Relaxed surfaces of SrP3 (C2/m)

Miller indices refer to the conventional cell with roughly a = 9.2 Å, b = 7.3 Å, c = 5.7 Å, beta = 113.5°. A slab's termination, or an adsorbate's site, needn't be the most stable one. Unless it was free, the lattice is the bulk crystal's, which may come from another functional.

A (001) slab (18 P and 6 Sr atoms), relaxed in r2SCAN:
24
Lattice="5.8847 0 0 -1.303 5.7387 0 0 0 29.7017" pbc="T T F"
Sr 0.988 3.909 8.014
P 3.66 1.777 8.548
P 1.602 1.069 8.578
P 3.894 3.94 8.578
P 4.497 1.108 10.528
P 0.686 1.834 10.487
P 2.945 4.664 10.487
Sr -0.07 4.754 11.487
Sr 2.787 2.473 12.956
P 5.414 0.375 13.858
P -0.208 2.548 13.908
P 2.051 5.378 13.908
P 2.45 0.425 15.794
P 4.71 3.255 15.794
P -0.913 5.427 15.844
Sr 1.714 3.33 16.746
Sr 4.571 1.049 18.214
P 1.557 1.139 19.214
P 3.816 3.968 19.214
P 0.004 4.695 19.174
P 0.607 1.863 21.123
P 2.9 4.734 21.123
P 0.842 4.026 21.154
Sr 3.513 1.893 21.688

A (111) slab (24 P and 8 Sr atoms), relaxed in r2SCAN:
32
Lattice="5.8847 0 0 2.8049 8.8935 0 0 0 27.6053" pbc="T T F"
P 5.734 2.552 7.714
P 5.469 8.52 7.94
P 1.929 3.063 8.08
Sr 5.228 5.368 8.725
Sr 8.364 8.31 8.688
P 2.78 1.33 9.27
P 2.229 4.826 9.387
P 4.831 2.114 9.704
P 4.402 7.183 11.12
P 7.078 4.402 11.317
P 6.49 7.816 11.485
Sr 1.025 1.144 12.023
Sr 4.061 3.847 12.156
P 7.314 6.102 12.696
P 3.907 0.628 12.851
P 3.509 6.691 13.102
P 6.128 2.889 14.503
P 2.925 0.059 14.755
P 2.323 3.477 14.909
Sr 5.576 5.733 15.45
Sr 2.728 8.436 15.582
P 3.147 1.764 16.12
P 2.559 5.178 16.288
P 5.235 2.397 16.486
P 4.806 7.466 17.901
P 1.524 4.754 18.218
P 6.857 8.25 18.335
Sr 1.274 1.27 18.917
Sr 4.409 4.212 18.881
P 7.708 6.517 19.525
P 4.168 1.06 19.665
P 3.903 7.028 19.891
